Relaxed point defects in AgPd3S4 (Pm-3n)

Each is one defect in a periodic cell, named by the atoms that it adds and removes. Nearby atoms may have rearranged, and its site needn't be the most stable one. Unless it was free, the lattice is the bulk crystal's, which may come from another functional.

One S vacancy (Ag6Pd18S23), relaxed in r2SCAN:
47
Lattice="-6.5968 0 6.5968 6.5968 -6.5968 0 19.7904 0 0" pbc="T T T"
Pd 23.12 -4.959 0.032
Pd 9.915 -1.697 0.017
Pd 16.479 -1.649 0.013
Ag 19.855 -6.532 0.064
S 14.585 -5.206 1.391
S 5.175 -5.109 1.477
S 11.729 -1.495 1.492
S 1.477 -1.422 1.488
S 18.141 -4.944 1.646
Pd 6.552 -3.253 1.649
Pd 19.823 -3.268 1.638
S 4.915 -1.617 1.649
Pd 13.163 -3.331 1.661
S 14.839 -1.649 1.653
S 11.317 -4.775 1.81
S 8.407 -1.876 1.822
S 17.987 -1.834 1.806
S 21.698 -4.69 1.907
Ag 16.428 -3.363 3.234
Pd 11.497 -6.58 3.318
Pd 18.141 -6.584 3.286
Pd 21.428 -6.565 3.329
Ag 9.938 -3.256 3.341
Ag 3.348 -3.248 3.348
Pd -1.602 -0.019 3.282
Pd 1.649 -0.045 3.344
Pd 8.258 -0.031 3.266
S 8.419 -4.787 4.721
S 17.957 -4.791 4.793
S 4.78 -1.816 4.78
S 15 -1.804 4.763
S 14.846 -4.951 4.948
S 4.98 -4.948 4.915
Pd 6.613 -3.279 4.9
Pd 13.206 -3.311 4.948
S 11.544 -1.649 4.948
Pd -0.019 -3.315 4.995
S 1.649 -1.682 4.98
S 11.699 -5.105 5.132
S -1.482 -1.482 5.115
S 8.089 -1.465 5.102
S 1.488 -5.12 5.175
Ag -0.05 -0.05 6.547
Pd 3.344 -4.948 6.552
Pd 9.863 -4.936 6.566
Pd -3.315 -1.602 6.577
Ag 13.151 -0.043 6.554
